Relaxed structures from a DFT study of the reaction O-H* + O-AlCl2* → (O)2AlCl* + HCl (later ligand exchange; following O-H* + AlCl3 → O-AlCl2* + HCl; the grafted Al is bonded to one O and two OH of the surface) on hydroxylated α-Al2O3(0001), with 15.3 bridging OH per nm²

They can include metastable forms and reference structures, such as a clean host or a free molecule. Learned potentials proposed many of the starting structures, and made any amorphous part.

A slab (Al50ClH19O84), relaxed in r2SCAN+rVV10 with the first 35 atoms held:
154
Lattice="12.5758 0 0 -6.2879 10.891 0 0 0 22.5" pbc="T T F"
Al 0.001 0 6
Al 8.085 1.556 6
Al 3.594 3.112 6
Al -0.897 4.668 6
Al 7.187 6.224 6
Al 2.696 7.78 6
Al -1.796 9.335 6
O 11.002 0.59 6.137
O 1.299 1.069 6.137
O 3.871 1.453 6.137
O 6.511 2.146 6.137
O 9.383 2.625 6.137
O -0.621 3.009 6.137
O 2.019 3.702 6.137
O 4.892 4.181 6.137
O 7.464 4.565 6.137
O -2.472 5.258 6.137
O 0.401 5.737 6.137
O 2.972 6.121 6.137
O 5.612 6.814 6.137
O -4.091 7.293 6.137
O -1.519 7.677 6.137
O 1.121 8.369 6.137
O 3.994 8.848 6.137
O 6.565 9.233 6.137
O -3.37 9.925 6.137
O -0.498 10.404 6.137
O 2.074 10.788 6.137
Al 5.39 1.038 7.002
Al 0.899 2.594 7.002
Al 8.984 4.149 7.002
Al 4.492 5.705 7.002
Al 0.001 7.261 7.002
Al -4.49 8.817 7.002
Al 3.594 10.373 7.002
Al 2.694 0.519 7.282
Al 10.782 2.074 7.282
Al 6.288 3.63 7.277
Al 1.797 5.188 7.282
Al -2.692 6.744 7.281
Al 5.388 8.301 7.282
Al 0.899 9.853 7.28
O 4.274 0.065 8.281
O 6.788 0.558 8.274
O 9.599 0.935 8.278
O -0.215 1.622 8.282
O 2.298 2.114 8.279
O 5.106 2.49 8.28
O 7.868 3.18 8.285
O 10.382 3.673 8.28
O 0.617 4.044 8.28
O 3.38 4.731 8.279
O 5.892 5.227 8.277
O 8.698 5.599 8.281
O -1.115 6.288 8.281
O 1.398 6.784 8.274
O 4.209 7.156 8.281
O 6.967 7.846 8.282
O -3.094 8.339 8.276
O -0.285 8.712 8.276
O 2.479 9.403 8.278
O 4.993 9.896 8.278
O -4.777 10.268 8.282
Al 8.089 1.548 9.146
Al 7.184 6.226 9.134
Al -1.795 9.329 9.15
Al 12.574 0 9.162
Al 3.591 3.108 9.155
Al -0.891 4.667 9.155
Al 2.691 7.782 9.159
Al 5.379 1.029 9.604
Al 0.898 2.593 9.617
Al 8.99 4.15 9.609
Al 4.478 5.716 9.602
Al 0.006 7.26 9.615
Al -4.499 8.83 9.615
Al 3.595 10.372 9.616
O 6.699 2.022 10.45
O 2.955 6.342 10.446
O 8.362 0.128 10.463
O 11.186 0.482 10.47
O 1.114 0.965 10.473
O 3.872 1.684 10.466
O 9.195 2.524 10.47
O -0.622 3.233 10.465
O 2.211 3.592 10.469
O 4.721 4.086 10.463
O 7.458 4.795 10.477
O -2.29 5.147 10.471
O 0.215 5.627 10.468
O 5.798 6.691 10.484
O 8.315 7.189 10.451
O -1.516 7.901 10.462
O 1.307 8.264 10.461
O 3.805 8.745 10.462
O 6.557 9.454 10.472
O -3.185 9.815 10.468
O -0.683 10.3 10.464
Al 6.295 3.595 11.308
Al 2.698 0.524 11.395
Al 10.786 2.074 11.393
Al 1.811 5.187 11.406
Al -2.673 6.743 11.388
Al 5.363 8.297 11.433
Al 0.904 9.852 11.383
Al 12.553 0.009 11.74
Al 8.068 1.58 11.723
Al 3.559 3.152 11.74
Al -0.911 4.688 11.728
Al 7.213 6.292 11.681
Al 2.698 7.81 11.737
Al -1.818 9.357 11.72
O 5.136 2.716 12.541
O 6.93 0.466 12.611
H 4.846 0.58 12.634
O 9.598 1.12 12.575
O -0.425 1.541 12.631
O 2.456 2.001 12.619
O 7.642 3.14 12.599
O -2.049 3.563 12.605
H 8.42 3.727 12.614
O 0.627 4.212 12.568
O 3.204 4.686 12.6
O 8.697 5.769 12.576
O -1.317 6.213 12.625
O 1.526 6.689 12.581
H -0.565 6.83 12.633
O 4.211 7.345 12.595
O 6.779 7.771 12.611
O -2.94 8.22 12.603
O -0.278 8.891 12.569
O 2.262 9.336 12.617
O 5.115 9.786 12.596
O -4.761 10.435 12.571
O -2.212 10.879 12.626
H 0.329 2.154 12.653
O 6.047 5.181 12.696
H 7.506 8.415 12.657
H 3.03 9.93 12.657
Al 4.389 5.767 13.239
H 7.326 0.166 13.433
H 6.549 4.772 13.416
H -2.559 7.95 13.442
H 9.784 1.333 13.489
H 2.823 1.723 13.461
H 5.383 2.736 13.465
H -1.687 3.292 13.451
H 0.837 4.387 13.485
H 8.834 6.067 13.476
H 1.697 6.53 13.511
H -0.114 9.148 13.476
H 5.327 9.452 13.47
H -4.604 10.657 13.488
Cl 4.545 5.582 15.373

A slab (Al50ClH19O84), relaxed in r2SCAN+rVV10 with the first 35 atoms held:
154
Lattice="12.5758 0 0 -6.2879 10.891 0 0 0 22.5" pbc="T T F"
Al 0.001 0 6
Al 8.085 1.556 6
Al 3.594 3.112 6
Al -0.897 4.668 6
Al 7.187 6.224 6
Al 2.696 7.78 6
Al -1.796 9.335 6
O 11.002 0.59 6.137
O 1.299 1.069 6.137
O 3.871 1.453 6.137
O 6.511 2.146 6.137
O 9.383 2.625 6.137
O -0.621 3.009 6.137
O 2.019 3.702 6.137
O 4.892 4.181 6.137
O 7.464 4.565 6.137
O -2.472 5.258 6.137
O 0.401 5.737 6.137
O 2.972 6.121 6.137
O 5.612 6.814 6.137
O -4.091 7.293 6.137
O -1.519 7.677 6.137
O 1.121 8.369 6.137
O 3.994 8.848 6.137
O 6.565 9.233 6.137
O -3.37 9.925 6.137
O -0.498 10.404 6.137
O 2.074 10.788 6.137
Al 5.39 1.038 7.002
Al 0.899 2.594 7.002
Al 8.984 4.149 7.002
Al 4.492 5.705 7.002
Al 0.001 7.261 7.002
Al -4.49 8.817 7.002
Al 3.594 10.373 7.002
Al 2.696 0.521 7.281
Al 10.78 2.076 7.282
Al 6.289 3.629 7.282
Al 1.796 5.184 7.281
Al -2.694 6.74 7.281
Al 5.392 8.299 7.278
Al 0.898 9.856 7.281
O 4.276 0.066 8.278
O 6.791 0.557 8.275
O 9.599 0.93 8.279
O -0.218 1.623 8.279
O 2.296 2.118 8.277
O 5.106 2.488 8.275
O 7.869 3.177 8.28
O 10.381 3.672 8.277
O 0.612 4.047 8.278
O 3.374 4.737 8.282
O 5.888 5.229 8.277
O 8.698 5.601 8.28
O -1.115 6.29 8.285
O 1.399 6.779 8.281
O 4.204 7.157 8.278
O 6.971 7.843 8.279
O -3.09 8.338 8.28
O -0.284 8.709 8.28
O 2.484 9.398 8.284
O 4.994 9.891 8.284
O -4.772 10.268 8.274
Al 2.694 7.774 9.137
Al -1.792 9.341 9.148
Al 0.008 0.008 9.151
Al 8.084 1.554 9.152
Al 3.594 3.108 9.159
Al -0.898 4.664 9.159
Al 7.187 6.221 9.152
Al 5.387 1.047 9.614
Al 0.895 2.601 9.616
Al 8.979 4.145 9.615
Al 4.483 5.69 9.602
Al -0.011 7.256 9.616
Al -4.477 8.816 9.6
Al 3.596 10.377 9.613
O 6.585 9.456 10.448
O 8.365 0.114 10.464
O 11.194 0.464 10.473
O 1.108 0.966 10.459
O 3.865 1.68 10.459
O 6.698 2.03 10.466
O 9.205 2.514 10.462
O -0.626 3.238 10.464
O 2.199 3.597 10.466
O 4.699 4.062 10.451
O 7.451 4.78 10.46
O -2.293 5.149 10.467
O 0.213 5.635 10.477
O 2.977 6.355 10.487
O 5.772 6.71 10.458
O 8.284 7.185 10.47
O -1.531 7.906 10.475
O 1.302 8.267 10.457
O 3.82 8.736 10.491
O -3.188 9.819 10.469
O -0.679 10.299 10.456
Al 5.445 8.319 11.316
Al 2.694 0.545 11.396
Al 10.791 2.071 11.391
Al 6.276 3.625 11.424
Al 1.801 5.17 11.423
Al -2.713 6.743 11.383
Al 0.896 9.862 11.389
Al 0.005 0.015 11.734
Al 8.073 1.579 11.719
Al 3.558 3.137 11.739
Al -0.932 4.702 11.736
Al 7.142 6.164 11.733
Al 2.641 7.806 11.688
Al -1.81 9.374 11.71
O 6.946 0.438 12.602
H 4.816 0.631 12.644
O 9.612 1.084 12.566
O -0.424 1.535 12.616
O 2.414 2.019 12.578
O 5.102 2.645 12.574
O 7.652 3.078 12.619
O -2.048 3.556 12.614
O 0.603 4.233 12.58
O 3.187 4.668 12.607
O 6.001 5.096 12.587
O 8.706 5.78 12.551
O -1.351 6.242 12.622
O 1.532 6.689 12.591
H -0.597 6.856 12.64
O 6.726 7.702 12.614
O -3.01 8.287 12.616
O -0.286 8.882 12.572
O 2.289 9.31 12.626
O 5.181 9.728 12.611
H 3.008 9.966 12.638
O -4.749 10.545 12.623
O -2.208 10.889 12.605
H 0.346 2.127 12.658
H 8.376 3.717 12.693
O 4.183 7.317 12.703
H 7.569 8.168 12.666
H -4.314 9.726 12.876
Al 4.498 5.579 13.247
H 2.643 1.672 13.443
H -1.655 3.273 13.444
H 5.643 9.488 13.421
H 7.309 0.186 13.454
H 9.775 1.345 13.472
H 5.367 2.827 13.477
H 0.815 4.383 13.501
H 8.855 5.864 13.491
H 1.75 6.501 13.506
H 4.242 7.912 13.463
H -2.651 7.987 13.456
H -0.142 9.165 13.475
Cl 4.379 5.796 15.376

A slab (Al50ClH19O84), relaxed in r2SCAN+rVV10 with the first 35 atoms held:
154
Lattice="12.5758 0 0 -6.2879 10.891 0 0 0 22.5" pbc="T T F"
Al 0.001 0 6
Al 8.085 1.556 6
Al 3.594 3.112 6
Al -0.897 4.668 6
Al 7.187 6.224 6
Al 2.696 7.78 6
Al -1.796 9.335 6
O 11.002 0.59 6.137
O 1.299 1.069 6.137
O 3.871 1.453 6.137
O 6.511 2.146 6.137
O 9.383 2.625 6.137
O -0.621 3.009 6.137
O 2.019 3.702 6.137
O 4.892 4.181 6.137
O 7.464 4.565 6.137
O -2.472 5.258 6.137
O 0.401 5.737 6.137
O 2.972 6.121 6.137
O 5.612 6.814 6.137
O -4.091 7.293 6.137
O -1.519 7.677 6.137
O 1.121 8.369 6.137
O 3.994 8.848 6.137
O 6.565 9.233 6.137
O -3.37 9.925 6.137
O -0.498 10.404 6.137
O 2.074 10.788 6.137
Al 5.39 1.038 7.002
Al 0.899 2.594 7.002
Al 8.984 4.149 7.002
Al 4.492 5.705 7.002
Al 0.001 7.261 7.002
Al -4.49 8.817 7.002
Al 3.594 10.373 7.002
Al 2.693 0.519 7.282
Al 10.783 2.074 7.282
Al 6.287 3.631 7.278
Al 1.798 5.188 7.282
Al -2.692 6.743 7.281
Al 5.389 8.301 7.282
Al 0.899 9.852 7.28
O 4.275 0.064 8.281
O 6.788 0.558 8.277
O 9.598 0.935 8.279
O -0.214 1.62 8.283
O 2.301 2.112 8.279
O 5.106 2.489 8.281
O 7.866 3.18 8.286
O 10.383 3.672 8.278
O 0.619 4.043 8.278
O 3.38 4.732 8.277
O 5.893 5.229 8.276
O 8.698 5.598 8.281
O -1.114 6.286 8.281
O 1.397 6.785 8.273
O 4.21 7.159 8.28
O 6.968 7.846 8.283
O -3.094 8.338 8.275
O -0.285 8.713 8.276
O 2.478 9.405 8.28
O 4.992 9.897 8.278
O -4.776 10.267 8.282
Al 8.088 1.551 9.143
Al 7.184 6.227 9.141
Al -1.797 9.328 9.146
Al 3.592 3.112 9.158
Al -0.887 4.664 9.154
Al 2.691 7.782 9.16
Al 6.287 10.889 9.163
Al 5.379 1.03 9.601
Al 0.904 2.59 9.618
Al 8.992 4.153 9.606
Al 4.479 5.721 9.603
Al 0.008 7.255 9.613
Al -4.502 8.826 9.615
Al 3.593 10.374 9.616
O 2.953 6.347 10.44
O 8.354 0.133 10.47
O 11.185 0.482 10.471
O 1.118 0.963 10.476
O 3.88 1.674 10.474
O 6.694 2.028 10.456
O 9.2 2.523 10.463
O -0.617 3.229 10.463
O 2.218 3.583 10.467
O 4.721 4.092 10.456
O 7.459 4.802 10.474
O -2.283 5.141 10.467
O 0.221 5.624 10.467
O 5.8 6.693 10.486
O 8.315 7.187 10.453
O -1.517 7.894 10.459
O 1.304 8.265 10.459
O 3.8 8.75 10.463
O 6.556 9.454 10.472
O -3.186 9.81 10.468
O -0.688 10.3 10.467
Al 6.295 3.617 11.304
Al 2.702 0.52 11.4
Al 10.792 2.072 11.392
Al 1.823 5.182 11.405
Al -2.673 6.728 11.385
Al 5.36 8.295 11.437
Al 0.896 9.852 11.372
Al 12.555 0.006 11.742
Al 8.078 1.596 11.713
Al 3.582 3.143 11.747
Al -0.9 4.681 11.726
Al 7.213 6.296 11.698
Al 2.694 7.816 11.741
Al -1.83 9.326 11.714
H 4.903 0.43 12.641
O 6.885 0.52 12.622
O 9.591 1.118 12.578
O -0.423 1.538 12.63
O 2.482 1.992 12.624
O 5.157 2.837 12.603
O 7.661 3.155 12.578
O -2.042 3.559 12.602
H 8.435 3.746 12.596
O 0.636 4.205 12.566
O 3.21 4.687 12.581
O 8.708 5.758 12.566
O -1.309 6.205 12.621
O 1.526 6.69 12.585
H -0.55 6.813 12.628
O 4.207 7.347 12.587
O 6.782 7.782 12.612
O -2.944 8.198 12.602
O -0.276 8.902 12.558
O 2.244 9.356 12.612
O 5.113 9.788 12.596
O -4.758 10.434 12.574
O -2.22 10.838 12.641
H 0.328 2.155 12.653
O 6.048 5.209 12.715
H 7.504 8.43 12.656
H 3.014 9.948 12.657
H 5.562 2.048 12.97
Al 4.381 5.768 13.252
H 7.27 0.212 13.448
H -1.68 3.289 13.449
H 6.494 4.687 13.401
H -2.569 7.933 13.445
H 9.772 1.348 13.488
H 2.844 1.743 13.478
H 0.85 4.381 13.482
H 8.858 6.027 13.472
H 1.716 6.521 13.51
H -0.092 9.087 13.478
H 5.319 9.453 13.472
H -4.607 10.664 13.49
Cl 4.402 5.688 15.389

A slab (Al50ClH19O84), relaxed in r2SCAN+rVV10 with the first 35 atoms held:
154
Lattice="12.5758 0 0 -6.2879 10.891 0 0 0 22.5" pbc="T T F"
Al 0.001 0 6
Al 8.085 1.556 6
Al 3.594 3.112 6
Al -0.897 4.668 6
Al 7.187 6.224 6
Al 2.696 7.78 6
Al -1.796 9.335 6
O 11.002 0.59 6.137
O 1.299 1.069 6.137
O 3.871 1.453 6.137
O 6.511 2.146 6.137
O 9.383 2.625 6.137
O -0.621 3.009 6.137
O 2.019 3.702 6.137
O 4.892 4.181 6.137
O 7.464 4.565 6.137
O -2.472 5.258 6.137
O 0.401 5.737 6.137
O 2.972 6.121 6.137
O 5.612 6.814 6.137
O -4.091 7.293 6.137
O -1.519 7.677 6.137
O 1.121 8.369 6.137
O 3.994 8.848 6.137
O 6.565 9.233 6.137
O -3.37 9.925 6.137
O -0.498 10.404 6.137
O 2.074 10.788 6.137
Al 5.39 1.038 7.002
Al 0.899 2.594 7.002
Al 8.984 4.149 7.002
Al 4.492 5.705 7.002
Al 0.001 7.261 7.002
Al -4.49 8.817 7.002
Al 3.594 10.373 7.002
Al 2.697 0.52 7.28
Al 10.779 2.077 7.282
Al 6.289 3.63 7.282
Al 1.796 5.185 7.281
Al -2.694 6.741 7.282
Al 5.392 8.298 7.278
Al 0.897 9.856 7.281
O 4.276 0.065 8.28
O 6.79 0.558 8.277
O 9.596 0.931 8.28
O -0.218 1.622 8.279
O 2.296 2.116 8.278
O 5.104 2.487 8.275
O 7.868 3.178 8.279
O 10.381 3.671 8.277
O 0.613 4.045 8.279
O 3.373 4.737 8.283
O 5.888 5.23 8.278
O 8.699 5.601 8.279
O -1.113 6.288 8.282
O 1.4 6.779 8.281
O 4.204 7.158 8.278
O 6.971 7.845 8.28
O -3.09 8.338 8.278
O -0.282 8.71 8.279
O 2.483 9.4 8.284
O 4.992 9.892 8.283
O -4.771 10.269 8.273
Al 0.008 0.005 9.144
Al 2.694 7.775 9.136
Al 8.08 1.558 9.154
Al 3.594 3.108 9.156
Al -0.899 4.664 9.157
Al 7.19 6.222 9.157
Al -1.79 9.337 9.153
Al 5.387 1.044 9.617
Al 0.894 2.599 9.614
Al 8.977 4.15 9.617
Al 4.486 5.693 9.603
Al -0.009 7.254 9.615
Al -4.476 8.812 9.603
Al 3.589 10.38 9.611
O 6.581 9.47 10.442
O 8.36 0.117 10.466
O 11.185 0.474 10.472
O 1.11 0.967 10.465
O 3.863 1.672 10.466
O 6.693 2.036 10.467
O 9.198 2.518 10.462
O -0.626 3.231 10.466
O 2.198 3.589 10.468
O 4.698 4.062 10.45
O 7.453 4.789 10.462
O -2.288 5.146 10.467
O 0.219 5.628 10.474
O 2.979 6.354 10.488
O 5.773 6.718 10.458
O 8.29 7.183 10.465
O -1.523 7.899 10.466
O 1.303 8.267 10.456
O 3.817 8.739 10.488
O -3.186 9.812 10.465
O -0.686 10.3 10.466
Al 5.443 8.327 11.311
Al 2.694 0.514 11.389
Al 10.776 2.078 11.393
Al 6.279 3.644 11.423
Al 1.804 5.166 11.42
Al -2.703 6.738 11.397
Al 0.89 9.863 11.39
Al 12.552 0.033 11.719
Al 8.061 1.586 11.721
Al 3.556 3.128 11.73
Al -0.924 4.691 11.73
Al 7.158 6.201 11.743
Al 2.638 7.806 11.687
Al -1.823 9.351 11.725
O 6.938 0.442 12.605
O 9.601 1.09 12.567
O -0.431 1.538 12.632
O 2.433 1.987 12.608
O 5.1 2.656 12.578
O 7.645 3.087 12.621
O -2.049 3.554 12.61
O 0.612 4.211 12.577
O 3.187 4.658 12.605
O 6.007 5.122 12.585
O 8.709 5.761 12.558
O -1.327 6.214 12.627
O 1.533 6.681 12.592
H -0.579 6.835 12.64
O 6.742 7.754 12.594
O -2.959 8.226 12.602
H 7.51 8.35 12.646
O -0.278 8.882 12.569
O 2.285 9.311 12.627
O 5.156 9.741 12.604
H 3.008 9.962 12.638
O -4.78 10.427 12.564
O -2.226 10.871 12.627
H 4.808 0.602 12.651
H 0.323 2.151 12.66
H 8.36 3.736 12.699
O 4.177 7.319 12.706
Al 4.495 5.58 13.24
H 2.816 1.725 13.449
H -1.672 3.283 13.449
H -2.609 7.942 13.45
H 5.63 9.466 13.395
H 7.301 0.188 13.455
H 9.761 1.353 13.473
H 5.376 2.846 13.476
H 0.811 4.396 13.494
H 8.842 5.918 13.492
H 1.759 6.496 13.506
H 4.232 7.914 13.466
H -0.124 9.141 13.477
H -4.602 10.679 13.47
Cl 4.364 5.778 15.373
